Relaxed structures: C2/c SrGa4O7(100) on Fm-3m CaSe(100)

2 cells of SrGa4O7(100) on 6 of CaSe(100), with [001] along [001]; the film is strained by +3.8% and −3.6% in the plane and +0.3% along its normal. The learned potential PET-MAD placed the film on the substrate, for up to three pairs of terminations. DFT then relaxed up to 6 Å on each side of the interface, with the rest of the substrate held and the rest of the film rigid, and the same atoms of each slab alone.

The interface (42 Ca, 48 Ga, 84 O, 42 Se and 12 Sr atoms), relaxed in r2SCAN+rVV10:
228
Lattice="4.1864 4.1864 0 -12.5591 12.5591 0 0 0 51.2" pbc="T T F"
Se -2.093 2.092 6.553
Se 2.093 2.092 6.553
Se -6.279 6.279 6.553
Se -2.093 6.279 6.553
Se -10.466 10.465 6.553
Se -6.279 10.465 6.553
Ca 0.001 -0.001 6.665
Ca -4.186 4.185 6.665
Ca 0.001 4.185 6.665
Ca -8.372 8.372 6.665
Ca -4.186 8.372 6.665
Ca -8.372 12.558 6.665
Ca -2.093 2.093 9.519
Ca 2.094 2.093 9.519
Ca -6.279 6.279 9.519
Ca -2.093 6.279 9.519
Ca -10.465 10.466 9.519
Ca -6.279 10.466 9.519
Se -0.002 4.186 9.56
Se 4.185 4.186 9.56
Se -4.188 8.372 9.56
Se -0.002 8.372 9.56
Se -8.374 12.559 9.56
Se -4.188 12.559 9.56
Ca 0 0 12.498
Se -2.093 2.093 12.498
Se 2.093 2.093 12.498
Ca -4.186 4.186 12.498
Ca 0 4.186 12.498
Se -6.28 6.28 12.498
Se -2.093 6.279 12.498
Ca -8.373 8.373 12.498
Ca -4.186 8.373 12.498
Se -10.466 10.466 12.498
Se -6.279 10.466 12.498
Ca -8.373 12.559 12.498
Se 0 0 15.458
Ca -2.093 2.093 15.458
Ca 2.093 2.093 15.458
Se -4.186 4.186 15.458
Se 0 4.186 15.458
Ca -6.279 6.28 15.458
Ca -2.093 6.279 15.458
Se -8.373 8.373 15.458
Se -4.186 8.373 15.458
Ca -10.466 10.466 15.458
Ca -6.279 10.466 15.458
Se -8.373 12.559 15.458
Ca 0 0 18.418
Se -2.093 2.093 18.418
Se 2.093 2.093 18.418
Ca -4.186 4.186 18.418
Ca 0 4.186 18.418
Se -6.28 6.28 18.418
Se -2.093 6.279 18.418
Ca -8.373 8.373 18.418
Ca -4.186 8.373 18.418
Se -10.466 10.466 18.418
Se -6.279 10.466 18.418
Ca -8.373 12.559 18.418
Se 0.001 8.37 21.294
Se -8.376 12.559 21.293
Ca 2.039 2.066 21.372
Se -0.049 4.153 21.401
Ca 2.067 6.225 21.373
Ca -6.248 6.317 21.356
Ca -2.092 6.277 21.425
Se -8.339 8.407 21.384
Se -4.15 8.407 21.385
Ca -6.242 10.497 21.355
Ca -6.282 14.652 21.425
Se -8.406 16.696 21.401
Ca -4.205 4.21 24.088
Ca -8.351 12.537 24.086
Se -6.085 6.27 24.275
Se 1.87 6.282 24.289
Se -6.29 10.658 24.273
Se -10.463 14.427 24.287
Ca -8.128 8.312 24.36
Ca -4.247 8.62 24.362
Ca -0.041 3.935 24.475
Ca 3.937 4.141 24.475
Se -2.134 6.332 24.613
Se -10.416 10.421 24.606
O -0.412 0.483 26.584
O 0.496 3.771 26.585
O -5.067 8.956 26.608
O -3.61 11.68 26.606
Sr 0.682 6.196 27.206
Sr -10.554 13.253 27.21
Sr -4.064 6.802 27.303
Sr -5.764 12.689 27.298
Ga -6.613 8.623 27.613
Ga -3.942 10.139 27.619
O -2.81 8.791 28.039
O -7.958 9.762 28.019
O -4.007 4.511 28.144
O -8.053 12.749 28.143
Ga 0.079 3.049 28.159
Ga 3.042 4.269 28.158
O -1.579 6.304 28.303
O -10.447 10.988 28.304
O -1.683 3.14 28.545
O -9.425 15.071 28.565
O -5.995 7.4 28.849
Ga -1.404 8.094 28.877
O -5.166 10.762 28.852
Ga -8.655 11.163 28.869
O 0.206 1.282 28.993
O 1.274 4.401 28.995
Ga -2.342 4.757 28.96
Ga -7.805 14.41 28.968
Ga -6.157 7.449 30.69
O -1.159 8.118 30.706
Ga -5.112 10.589 30.692
O -8.623 11.398 30.697
O -2.378 5.115 30.762
O -7.438 14.365 30.77
Ga 0.204 1.218 30.869
Ga 1.216 4.39 30.871
O -6.057 9.164 31.421
O -3.395 10.69 31.421
O 0.32 2.933 31.547
O 2.932 4.508 31.546
O 0.491 5.911 31.519
Ga -1.227 6.41 31.531
O -4.612 6.799 31.463
Ga -10.327 11.335 31.531
O -5.76 12.13 31.478
O -10.831 13.052 31.507
Ga -4.099 5.1 31.565
Ga -7.461 12.64 31.565
Sr -1.917 2.5 33.097
O -3.655 4.27 33.095
O -2.031 6.779 33.091
Sr -3.765 8.553 33.092
Sr -8.196 8.78 33.097
O -9.935 10.55 33.095
O -8.31 13.059 33.091
Sr -10.045 14.832 33.092
O 0.518 1.984 34.623
O 1.993 4.677 34.621
O -5.761 8.264 34.623
O -2.001 9.431 34.635
O -4.287 10.957 34.621
O -8.281 15.711 34.635
O -1.04 4.269 34.656
Ga -4.524 4.581 34.659
Ga -1.701 5.935 34.664
O -7.319 10.549 34.656
Ga -10.803 10.86 34.659
Ga -7.981 12.214 34.664
Ga -0.451 0.565 35.284
Ga 0.566 3.723 35.29
Ga -6.731 6.844 35.284
Ga -5.714 10.003 35.29
O -3.364 5.79 35.548
O -0.483 7.102 35.538
O -9.643 12.069 35.548
O -6.762 13.382 35.538
O -0.518 0.782 37.14
O 0.788 3.658 37.149
O -6.797 7.062 37.14
O -5.492 9.937 37.149
Ga -3.43 6.011 37.404
Ga -0.26 7.036 37.397
Ga -9.709 12.29 37.404
Ga -6.539 13.315 37.397
Ga 0.642 1.99 38.028
Ga 2.005 4.825 38.023
O 1.347 6.493 38.03
Ga -5.638 8.27 38.028
Ga -4.275 11.105 38.023
O -4.932 12.773 38.03
O -4.399 4.59 38.064
O -1.688 6.082 38.064
O -3.973 7.61 38.052
O -10.679 10.869 38.064
O -7.967 12.362 38.064
O -10.253 13.889 38.052
O -0.228 2.302 39.591
O 2.334 3.979 39.595
Sr -1.963 4.076 39.591
Sr -2.207 8.489 39.597
O -6.508 8.582 39.591
O -3.946 10.259 39.595
Sr -8.242 10.356 39.591
Sr -8.487 14.769 39.597
O -0.167 5.02 40.996
O -5.498 6.157 41.041
O -6.447 11.3 40.996
O -11.778 12.436 41.041
O 0.287 8.048 41.146
O -5.993 14.328 41.146
Ga 0.103 1.567 41.24
Ga 1.535 4.342 41.196
Ga -6.177 7.846 41.24
Ga -4.745 10.621 41.196
O -2.484 6.726 41.648
O -8.764 13.006 41.648
Ga -4.022 5.577 41.827
Ga -0.561 6.551 41.783
Ga -10.301 11.856 41.827
Ga -6.841 12.831 41.783
O 1.39 2.682 41.984
O 2.59 5.653 42.005
O -4.89 8.961 41.984
O -3.689 11.933 42.005
O -0.684 6.906 43.631
O -6.963 13.186 43.631
O -3.595 5.451 43.665
Ga -2.555 7.043 43.678
O -9.875 11.731 43.665
Ga -8.834 13.322 43.678
Ga 1.416 2.713 43.961
Ga 2.719 5.565 44.002
Ga -4.863 8.993 43.961
Ga -3.56 11.844 44.002
O 0.312 1.302 44.124
O -5.967 7.582 44.124
Ga -3.436 3.712 44.186
O 1.322 4.476 44.25
Ga -9.716 9.992 44.186
O -4.957 10.755 44.25
O -3.149 8.485 44.404
O -9.428 14.765 44.404
O -1.924 3.066 44.651
O -8.204 9.345 44.651

The strained slab of C2/c SrGa4O7(100) alone (48 Ga, 84 O and 12 Sr atoms), relaxed in r2SCAN+rVV10:
144
Lattice="4.1864 4.1864 0 -12.5591 12.5591 0 0 0 32" pbc="T T F"
O 1.055 2.759 7.003
O 2.75 5.245 7.002
O -5.224 9.039 7.003
O -3.53 11.523 7.002
Sr 0.629 6.313 7.704
Sr -4.162 6.924 7.716
Sr -5.651 12.593 7.702
Sr -10.441 13.203 7.715
Ga -0.387 2.237 7.993
Ga 2.225 3.811 8.003
Ga -6.667 8.516 7.992
Ga -4.055 10.091 8.004
O -1.665 3.428 8.404
O -7.944 9.709 8.399
O -4.047 4.604 8.536
O -1.687 6.434 8.532
O -2.882 8.811 8.458
O -10.327 10.883 8.537
O -7.966 12.714 8.532
O -9.159 15.091 8.453
Ga -2.3 4.848 9.249
Ga -8.579 11.127 9.249
O 0.354 1.132 9.281
O 1.114 4.559 9.284
O -5.928 7.411 9.281
Ga -1.441 8.174 9.262
O -5.165 10.841 9.285
Ga -7.72 14.454 9.262
Ga 0.134 1.166 11.103
Ga 1.162 4.322 11.104
O -2.351 5.127 11.056
Ga -6.146 7.446 11.102
O -1.148 8.111 11.068
Ga -5.117 10.602 11.104
O -8.63 11.405 11.055
O -7.428 14.39 11.068
O 0.234 2.886 11.822
O 2.885 4.423 11.82
O -4.596 6.786 11.841
O -6.045 9.166 11.822
O -3.395 10.703 11.82
O -10.875 13.065 11.841
Ga -4.064 5.093 11.895
O 0.505 5.865 11.859
Ga -1.189 6.393 11.895
Ga -10.344 11.372 11.895
O -5.775 12.145 11.86
Ga -7.469 12.672 11.895
Sr -1.924 2.492 13.432
O -3.663 4.262 13.43
O -2.039 6.771 13.426
Sr -3.773 8.545 13.426
Sr -8.204 8.772 13.432
O -9.942 10.541 13.43
O -8.318 13.051 13.426
Sr -10.053 14.824 13.426
O 0.511 1.976 14.958
O -1.048 4.261 14.99
Ga -4.532 4.572 14.994
O 1.985 4.669 14.956
Ga -1.709 5.926 14.998
O -5.769 8.255 14.958
O -2.009 9.423 14.97
O -7.327 10.54 14.99
Ga -10.811 10.852 14.994
O -4.294 10.949 14.956
Ga -7.989 12.206 14.998
O -8.289 15.703 14.97
Ga -0.459 0.556 15.619
Ga 0.558 3.715 15.625
Ga -6.738 6.836 15.619
Ga -5.722 9.995 15.625
O -3.372 5.781 15.882
O -0.491 7.094 15.873
O -9.651 12.061 15.882
O -6.77 13.373 15.873
O -0.526 0.774 17.475
O 0.78 3.649 17.484
O -6.805 7.054 17.475
O -5.5 9.929 17.484
Ga -3.438 6.002 17.738
Ga -0.268 7.028 17.731
Ga -9.717 12.282 17.738
Ga -6.547 13.307 17.731
Ga 0.634 1.982 18.362
O -4.407 4.581 18.398
Ga 1.997 4.817 18.358
O -1.696 6.074 18.398
O 1.339 6.485 18.364
O -3.981 7.601 18.386
Ga -5.646 8.261 18.362
O -10.687 10.861 18.398
Ga -4.283 11.097 18.358
O -7.975 12.354 18.398
O -4.94 12.764 18.364
O -10.26 13.881 18.386
O -0.236 2.294 19.925
O 2.326 3.971 19.929
Sr -1.97 4.068 19.925
Sr -2.215 8.481 19.931
O -6.515 8.574 19.925
Sr -8.25 10.347 19.925
O -3.953 10.251 19.929
Sr -8.495 14.761 19.931
O -0.175 5.012 21.33
O -6.455 11.292 21.33
O -5.506 6.148 21.375
O -11.786 12.428 21.375
Ga 1.527 4.333 21.53
O 0.279 8.04 21.48
Ga -4.753 10.613 21.53
O -6 14.319 21.48
Ga 0.095 1.558 21.574
Ga -6.185 7.838 21.574
O -2.492 6.718 21.983
O -8.772 12.998 21.983
Ga -0.569 6.543 22.118
Ga -6.848 12.822 22.118
Ga -4.029 5.569 22.162
Ga -10.309 11.848 22.162
O 1.382 2.674 22.319
O 2.582 5.645 22.339
O -4.897 8.953 22.319
O -3.697 11.925 22.339
O -3.603 5.443 24
O -0.691 6.898 23.966
Ga -2.562 7.034 24.013
O -9.882 11.723 24
O -6.971 13.178 23.966
Ga -8.842 13.314 24.013
Ga 1.408 2.705 24.295
Ga 2.711 5.556 24.336
Ga -4.871 8.985 24.295
Ga -3.568 11.836 24.336
O 0.304 1.294 24.458
Ga -3.444 3.704 24.52
O -5.975 7.574 24.458
Ga -9.723 9.984 24.52
O 1.315 4.468 24.584
O -4.965 10.747 24.584
O -3.157 8.477 24.738
O -9.436 14.756 24.738
O -1.932 3.057 24.986
O -8.212 9.337 24.986
